Relaxed structures from a DFT study of ReO3Me adsorbed on α-cristobalite SiO2(101) with 4.9 single silanols per nm²

They can include metastable forms and reference structures, such as a clean host or a free molecule. Learned potentials proposed many of the starting structures, and made any amorphous part.

A slab (CH19O67ReSi32), relaxed in r2SCAN+rVV10 with the first 40 atoms held:
120
Lattice="12.8567 0 0 -2.0524 12.6918 0 0 0 29" pbc="T T F"
H 7.08 2.814 5
H 3.353 5.987 5
H -0.375 9.16 5
H 8.755 12.333 5
H 1.73 0.184 5.474
H 10.859 3.357 5.474
H 7.132 6.53 5.474
H 3.405 9.703 5.474
O 5.86 1.102 6.332
O 2.133 4.275 6.332
O 11.262 7.448 6.332
O 7.535 10.621 6.332
Si 6.589 2.542 6.355
Si 2.862 5.715 6.355
Si -0.866 8.888 6.355
Si 8.264 12.061 6.355
Si 2.254 0.294 6.843
O 9.267 0.518 6.773
Si 11.383 3.467 6.843
O 5.539 3.691 6.773
Si 7.656 6.64 6.843
O 1.812 6.864 6.773
Si 3.929 9.813 6.843
O 10.941 10.037 6.773
O 0 2.816 6.898
O 9.129 5.989 6.898
O 5.402 9.162 6.898
O 1.675 12.335 6.898
Si 5.232 0.017 7.345
O 2.383 1.84 7.29
Si 1.505 3.19 7.345
O 11.512 5.013 7.29
Si 10.634 6.363 7.345
O 7.785 8.186 7.29
Si 6.907 9.536 7.345
O 4.058 11.358 7.29
O 7.806 2.577 7.414
O 4.078 5.75 7.414
O 0.351 8.923 7.414
O 9.48 12.096 7.414
Si 5.377 4.89 7.85
Si 9.108 1.72 7.851
O 10.408 2.677 7.862
O 6.678 5.848 7.864
Si 1.651 8.065 7.85
O 2.953 9.019 7.865
Si 10.776 11.238 7.853
O -0.774 12.188 7.864
O 5.261 0.636 8.835
O 1.541 3.834 8.822
O 10.668 7.007 8.823
O 6.903 10.177 8.825
O 5.184 4.298 9.341
O 1.464 7.484 9.348
O 10.543 10.675 9.348
O 8.933 1.154 9.351
O 0.117 2.145 10.233
O 9.181 5.363 10.22
Si 4.607 0.409 10.291
Si 0.879 3.573 10.264
Si 9.99 6.765 10.261
O 5.462 8.562 10.306
Si 6.261 9.976 10.289
O 1.722 11.71 10.278
O 3.608 1.642 10.606
O -0.154 4.771 10.597
O 8.986 7.98 10.598
O 5.26 11.188 10.637
Si 9.417 1.388 10.88
Si 5.673 4.524 10.867
Si 1.928 7.699 10.883
Si 11.055 10.856 10.874
O -0.333 10.214 11.028
O 10.886 0.768 11.126
O 7.142 3.912 11.113
O 3.4 7.085 11.147
O 9.551 2.96 11.236
O 5.792 6.099 11.202
O 2.04 9.261 11.269
O -1.662 12.416 11.277
O 5.753 0.417 11.427
Si 12.436 1.116 11.374
O 2.036 3.612 11.396
Si 8.683 4.313 11.356
O 11.147 6.748 11.396
Si 4.95 7.462 11.373
O 7.448 9.979 11.381
Si 1.188 10.633 11.366
Si -0.383 5.892 11.743
O 8.354 0.652 11.835
Si 3.363 2.757 11.753
O 4.62 3.776 11.843
O 0.879 6.907 11.832
Si 8.745 9.094 11.752
Si 5.063 12.306 11.808
O 10.03 10.072 11.851
O -0.194 1.822 12.828
O 8.88 5.004 12.821
O 1.35 11.304 12.835
O 5.134 8.024 12.898
H 0.701 1.751 13.189
O 3.022 2.045 13.176
H 9.761 4.929 13.207
O -0.67 5.169 13.174
H 6.037 8.186 13.211
O 8.365 8.361 13.154
H -0.395 4.248 13.261
H 8.715 7.479 13.314
O 4.983 11.659 13.277
H 3.459 1.209 13.373
H 1.828 10.774 13.491
H 4.352 10.952 13.471
H 3.56 6.165 13.672
O 3.151 9.623 14.175
H 1.924 6.556 14.277
C 2.984 6.486 14.536
Re 3.602 8.334 15.23
H 3.108 5.777 15.358
O 5.243 8.284 15.65
O 2.684 8.443 16.643

A slab (CH19O67ReSi32), relaxed in r2SCAN+rVV10 with the first 40 atoms held:
120
Lattice="12.8567 0 0 -2.0524 12.6918 0 0 0 29" pbc="T T F"
H 7.08 2.814 5
H 3.353 5.987 5
H -0.375 9.16 5
H 8.755 12.333 5
H 1.73 0.184 5.474
H 10.859 3.357 5.474
H 7.132 6.53 5.474
H 3.405 9.703 5.474
O 5.86 1.102 6.332
O 2.133 4.275 6.332
O 11.262 7.448 6.332
O 7.535 10.621 6.332
Si 6.589 2.542 6.355
Si 2.862 5.715 6.355
Si -0.866 8.888 6.355
Si 8.264 12.061 6.355
Si 2.254 0.294 6.843
O 9.267 0.518 6.773
Si 11.383 3.467 6.843
O 5.539 3.691 6.773
Si 7.656 6.64 6.843
O 1.812 6.864 6.773
Si 3.929 9.813 6.843
O 10.941 10.037 6.773
O 0 2.816 6.898
O 9.129 5.989 6.898
O 5.402 9.162 6.898
O 1.675 12.335 6.898
Si 5.232 0.017 7.345
O 2.383 1.84 7.29
Si 1.505 3.19 7.345
O 11.512 5.013 7.29
Si 10.634 6.363 7.345
O 7.785 8.186 7.29
Si 6.907 9.536 7.345
O 4.058 11.358 7.29
O 7.806 2.577 7.414
O 4.078 5.75 7.414
O 0.351 8.923 7.414
O 9.48 12.096 7.414
Si 5.373 4.89 7.849
Si 9.104 1.719 7.853
O 10.408 2.674 7.864
O 6.679 5.842 7.866
Si 1.653 8.065 7.853
O 2.953 9.021 7.864
Si 10.782 11.24 7.853
O -0.773 12.195 7.862
O 5.263 0.665 8.82
O 1.543 3.844 8.817
O 10.629 6.976 8.839
O 6.933 10.167 8.829
O 5.129 4.306 9.333
O 8.912 1.147 9.352
O 1.476 7.495 9.357
O 10.608 10.686 9.361
O 0.078 2.17 10.201
O 1.778 11.671 10.224
Si 4.601 0.403 10.26
Si 0.874 3.579 10.252
O 9.171 5.362 10.328
Si 9.985 6.76 10.304
O 5.511 8.484 10.257
Si 6.279 9.911 10.278
O 3.566 1.593 10.605
O -0.148 4.783 10.596
O 5.249 11.112 10.612
O 9.016 8 10.651
Si 9.394 1.347 10.886
Si 5.654 4.479 10.854
Si 1.971 7.705 10.887
Si 11.09 10.906 10.893
O 7.118 3.827 10.993
O 10.873 0.744 11.107
O 3.437 7.087 11.136
O -0.297 10.289 11.139
O 5.801 6.039 11.246
O 9.508 2.908 11.287
O 2.076 9.266 11.275
O -1.643 12.474 11.274
O 5.762 0.424 11.385
Si 12.411 1.147 11.351
O 2.026 3.59 11.384
Si 8.624 4.261 11.391
O 11.187 6.763 11.39
Si 4.994 7.429 11.382
O 7.432 9.945 11.41
Si 1.253 10.651 11.375
Si 3.341 2.719 11.748
Si -0.343 5.921 11.725
Si 5.026 12.248 11.746
O 8.357 0.542 11.832
O 4.617 3.707 11.832
O 0.918 6.92 11.841
Si 8.777 9.129 11.795
O 10.038 10.143 11.847
O -0.253 1.891 12.795
O 1.488 11.349 12.831
O 8.703 4.896 12.871
O 5.226 8.08 12.857
H -0.619 4.188 13.123
H 0.642 1.854 13.16
O 2.98 2.004 13.167
O -0.525 5.152 13.171
H 6.121 8.005 13.216
O 8.464 8.475 13.239
H 2.397 11.312 13.163
O 4.659 11.549 13.172
H 3.326 1.117 13.315
H 5.107 10.727 13.396
H 9.219 4.462 13.565
H 9.179 7.979 13.671
O 10.756 7.161 14.355
H 0.92 6.354 14.931
O 10.52 4.347 14.972
Re 11.212 5.864 15.372
H 0.734 4.763 15.683
C 0.41 5.804 15.721
H 0.629 6.229 16.699
O 10.688 6.243 16.933

A slab (CH19O67ReSi32), relaxed in r2SCAN+rVV10 with the first 40 atoms held:
120
Lattice="12.8567 0 0 -2.0524 12.6918 0 0 0 29" pbc="T T F"
H 7.08 2.814 5
H 3.353 5.987 5
H -0.375 9.16 5
H 8.755 12.333 5
H 1.73 0.184 5.474
H 10.859 3.357 5.474
H 7.132 6.53 5.474
H 3.405 9.703 5.474
O 5.86 1.102 6.332
O 2.133 4.275 6.332
O 11.262 7.448 6.332
O 7.535 10.621 6.332
Si 6.589 2.542 6.355
Si 2.862 5.715 6.355
Si -0.866 8.888 6.355
Si 8.264 12.061 6.355
Si 2.254 0.294 6.843
O 9.267 0.518 6.773
Si 11.383 3.467 6.843
O 5.539 3.691 6.773
Si 7.656 6.64 6.843
O 1.812 6.864 6.773
Si 3.929 9.813 6.843
O 10.941 10.037 6.773
O 0 2.816 6.898
O 9.129 5.989 6.898
O 5.402 9.162 6.898
O 1.675 12.335 6.898
Si 5.232 0.017 7.345
O 2.383 1.84 7.29
Si 1.505 3.19 7.345
O 11.512 5.013 7.29
Si 10.634 6.363 7.345
O 7.785 8.186 7.29
Si 6.907 9.536 7.345
O 4.058 11.358 7.29
O 7.806 2.577 7.414
O 4.078 5.75 7.414
O 0.351 8.923 7.414
O 9.48 12.096 7.414
Si 9.105 1.717 7.85
O 10.406 2.675 7.864
Si 5.378 4.893 7.85
O 6.681 5.846 7.866
Si 1.647 8.065 7.852
O 2.954 9.015 7.864
Si 10.782 11.239 7.851
O -0.774 12.196 7.862
O 5.268 0.66 8.823
O 1.54 3.833 8.823
O 10.63 7.002 8.826
O 6.937 10.155 8.835
O 8.911 1.125 9.341
O 5.189 4.314 9.349
O 1.414 7.501 9.348
O 10.608 10.674 9.351
O 0.053 2.187 10.218
O 1.794 11.661 10.232
Si 4.607 0.398 10.264
Si 0.862 3.59 10.261
O 9.191 5.385 10.307
Si 9.99 6.799 10.291
O 5.455 8.531 10.275
Si 6.284 9.923 10.29
O 3.574 1.594 10.6
O -0.142 4.803 10.598
O 8.989 8.011 10.641
O 5.282 11.154 10.607
Si 9.4 1.348 10.868
Si 5.654 4.525 10.884
Si 1.926 7.681 10.873
Si -1.763 10.906 10.88
O 3.396 7.04 11.025
O 10.87 0.737 11.112
O 7.126 3.907 11.142
O -0.295 10.286 11.125
O 9.518 2.923 11.206
O -1.63 12.477 11.238
O 5.768 6.085 11.277
O 2.067 9.241 11.277
O 5.765 0.436 11.396
Si 12.411 1.139 11.355
O 2.018 3.571 11.396
Si 8.676 4.286 11.374
O 11.178 6.802 11.383
Si 4.917 7.458 11.365
O 7.429 9.932 11.427
Si 1.256 10.633 11.373
Si 3.345 2.717 11.744
O 8.348 0.596 11.843
O 4.606 3.731 11.833
Si -0.382 5.917 11.753
Si 8.792 9.132 11.809
O 10.031 10.169 11.835
Si 5.039 12.27 11.753
O 0.902 6.897 11.85
O -0.25 1.832 12.819
O 5.075 8.138 12.831
O 1.484 11.34 12.827
O 8.849 4.849 12.899
H 0.631 1.756 13.206
O 3.058 1.994 13.176
H 9.749 5.013 13.218
O -0.755 5.183 13.156
H 2.379 11.271 13.187
O 4.697 11.558 13.176
H 3.333 1.074 13.263
H -0.415 4.295 13.306
O 8.713 8.488 13.28
H 5.127 10.717 13.368
H 5.549 7.613 13.494
H 8.079 7.785 13.478
H 7.174 3.065 13.643
O 6.874 6.476 14.201
H 5.579 3.424 14.365
C 6.653 3.353 14.552
H 6.836 2.619 15.341
Re 7.308 5.182 15.255
O 8.952 5.101 15.657
O 6.405 5.305 16.678

A slab (CH19O67ReSi32), relaxed in r2SCAN+rVV10 with the first 40 atoms held:
120
Lattice="12.8567 0 0 -2.0524 12.6918 0 0 0 29" pbc="T T F"
H 7.08 2.814 5
H 3.353 5.987 5
H -0.375 9.16 5
H 8.755 12.333 5
H 1.73 0.184 5.474
H 10.859 3.357 5.474
H 7.132 6.53 5.474
H 3.405 9.703 5.474
O 5.86 1.102 6.332
O 2.133 4.275 6.332
O 11.262 7.448 6.332
O 7.535 10.621 6.332
Si 6.589 2.542 6.355
Si 2.862 5.715 6.355
Si -0.866 8.888 6.355
Si 8.264 12.061 6.355
Si 2.254 0.294 6.843
O 9.267 0.518 6.773
Si 11.383 3.467 6.843
O 5.539 3.691 6.773
Si 7.656 6.64 6.843
O 1.812 6.864 6.773
Si 3.929 9.813 6.843
O 10.941 10.037 6.773
O 0 2.816 6.898
O 9.129 5.989 6.898
O 5.402 9.162 6.898
O 1.675 12.335 6.898
Si 5.232 0.017 7.345
O 2.383 1.84 7.29
Si 1.505 3.19 7.345
O 11.512 5.013 7.29
Si 10.634 6.363 7.345
O 7.785 8.186 7.29
Si 6.907 9.536 7.345
O 4.058 11.358 7.29
O 7.806 2.577 7.414
O 4.078 5.75 7.414
O 0.351 8.923 7.414
O 9.48 12.096 7.414
Si 1.646 8.063 7.849
Si 10.783 11.239 7.848
Si 9.106 1.72 7.856
O 10.409 2.675 7.863
Si 5.377 4.892 7.855
O 6.68 5.848 7.863
O 2.953 9.014 7.866
O -0.775 12.196 7.864
O 5.258 0.66 8.822
O 1.532 3.835 8.822
O 10.665 7.012 8.819
O 6.907 10.151 8.841
O 1.4 7.479 9.332
O 10.61 10.658 9.347
O 8.934 1.16 9.363
O 5.188 4.32 9.354
O 0.089 2.165 10.237
O 9.218 5.331 10.215
O 1.798 11.662 10.249
Si 4.605 0.403 10.27
Si 0.869 3.584 10.264
Si 10.004 6.745 10.259
O 5.489 8.52 10.35
Si 6.277 9.929 10.309
O 3.568 1.595 10.61
O -0.156 4.781 10.609
O 8.978 7.945 10.607
O 5.29 11.153 10.671
Si 1.933 7.655 10.85
Si 9.415 1.374 10.898
Si 5.667 4.525 10.89
Si -1.742 10.877 10.87
O 3.392 6.99 10.979
O 10.886 0.757 11.148
O 7.146 3.918 11.112
O -0.277 10.262 11.123
O 2.088 9.217 11.231
O -1.641 12.44 11.248
O 9.532 2.939 11.282
O 5.775 6.083 11.289
O 5.77 0.447 11.388
Si 12.436 1.125 11.376
O 2.031 3.599 11.389
Si 8.685 4.311 11.365
O 11.16 6.771 11.387
Si 4.888 7.433 11.401
O 7.474 9.939 11.404
Si 1.281 10.605 11.373
Si 3.349 2.731 11.746
Si 8.804 9.088 11.732
O 4.629 3.712 11.831
Si -0.38 5.907 11.754
O 0.895 6.895 11.834
O 10.062 10.097 11.825
Si 5.04 12.3 11.794
O 8.371 0.599 11.856
O -0.182 1.787 12.846
O 8.88 5.042 12.811
O 1.508 11.257 12.847
O 4.845 8.012 12.901
H 0.735 1.773 13.159
O 2.978 2.028 13.17
H 9.769 5.001 13.188
O -0.741 5.2 13.175
O 8.641 8.389 13.205
H 2.409 11.207 13.195
O 4.67 11.665 13.235
H 8.592 7.424 13.254
H 5.532 8.577 13.282
H 3.434 1.212 13.399
H -0.338 4.348 13.37
H 5.298 11.07 13.676
O 6.507 9.818 14.292
H 10.057 10.019 14.387
H 9.238 11.497 14.98
C 9.478 10.453 15.198
Re 7.693 9.445 15.493
O 7.955 7.795 15.787
H 10.036 10.406 16.136
O 7.214 10.166 16.942

A slab (CH19O67ReSi32), relaxed in r2SCAN+rVV10 with the first 40 atoms held:
120
Lattice="12.8567 0 0 -2.0524 12.6918 0 0 0 29" pbc="T T F"
H 7.08 2.814 5
H 3.353 5.987 5
H -0.375 9.16 5
H 8.755 12.333 5
H 1.73 0.184 5.474
H 10.859 3.357 5.474
H 7.132 6.53 5.474
H 3.405 9.703 5.474
O 5.86 1.102 6.332
O 2.133 4.275 6.332
O 11.262 7.448 6.332
O 7.535 10.621 6.332
Si 6.589 2.542 6.355
Si 2.862 5.715 6.355
Si -0.866 8.888 6.355
Si 8.264 12.061 6.355
Si 2.254 0.294 6.843
O 9.267 0.518 6.773
Si 11.383 3.467 6.843
O 5.539 3.691 6.773
Si 7.656 6.64 6.843
O 1.812 6.864 6.773
Si 3.929 9.813 6.843
O 10.941 10.037 6.773
O 0 2.816 6.898
O 9.129 5.989 6.898
O 5.402 9.162 6.898
O 1.675 12.335 6.898
Si 5.232 0.017 7.345
O 2.383 1.84 7.29
Si 1.505 3.19 7.345
O 11.512 5.013 7.29
Si 10.634 6.363 7.345
O 7.785 8.186 7.29
Si 6.907 9.536 7.345
O 4.058 11.358 7.29
O 7.806 2.577 7.414
O 4.078 5.75 7.414
O 0.351 8.923 7.414
O 9.48 12.096 7.414
Si 5.375 4.892 7.85
Si 9.106 1.718 7.851
O 10.405 2.678 7.864
O 6.682 5.843 7.865
Si 1.654 8.066 7.851
O 2.953 9.024 7.863
Si 10.78 11.236 7.853
O -0.776 12.194 7.862
O 5.261 0.67 8.819
O 1.523 3.836 8.823
O 10.616 6.97 8.843
O 6.927 10.21 8.805
O 8.933 1.126 9.345
O 5.149 4.321 9.343
O 10.602 10.642 9.345
O 1.495 7.495 9.354
O 5.546 8.525 10.244
O 1.733 11.724 10.232
Si 4.583 0.441 10.258
O 0.037 2.228 10.262
Si 0.851 3.626 10.271
Si 10.002 6.812 10.328
Si 6.274 9.971 10.252
O 9.188 5.417 10.433
O 3.573 1.656 10.586
O -0.131 4.861 10.606
O 9.017 8.049 10.647
O 5.223 11.154 10.582
Si 9.401 1.35 10.879
Si 5.658 4.521 10.866
Si 1.998 7.736 10.877
Si 11.089 10.893 10.872
O 7.118 3.861 11.044
O 3.471 7.136 11.136
O -0.302 10.274 11.136
O 10.872 0.752 11.16
O 9.507 2.923 11.229
O 5.821 6.082 11.243
O 2.098 9.308 11.227
O -1.632 12.473 11.169
O 5.739 0.454 11.391
Si 12.424 1.135 11.37
O 2.016 3.632 11.398
Si 8.633 4.265 11.421
O 11.215 6.851 11.398
Si 5.026 7.482 11.379
O 7.447 10.062 11.354
Si 1.242 10.668 11.366
Si 3.337 2.766 11.743
Si 5.007 12.275 11.734
O 8.336 0.577 11.826
O 4.609 3.761 11.84
Si -0.33 5.988 11.755
O 0.959 6.961 11.843
Si 8.745 9.189 11.775
O 10.035 10.167 11.86
O 5.277 8.15 12.841
O 1.471 11.34 12.833
O -0.179 1.737 12.858
O 8.72 4.755 12.963
H 6.199 8.165 13.144
H 0.741 1.749 13.158
O 2.979 2.035 13.154
O -0.625 5.299 13.203
O 8.316 8.54 13.19
H 2.377 11.295 13.171
O 4.66 11.559 13.155
H 3.384 1.18 13.334
H 5.08 10.714 13.347
H 0.035 4.695 13.554
H 8.88 7.831 13.574
H 10.734 2.76 13.737
H 9.008 2.318 13.871
O 9.85 6.623 14.169
C 9.846 2.798 14.37
H 10.652 6.939 14.601
Re 9.393 4.819 14.758
H 10.067 2.319 15.323
O 7.982 4.721 15.666
O 10.669 4.828 15.876
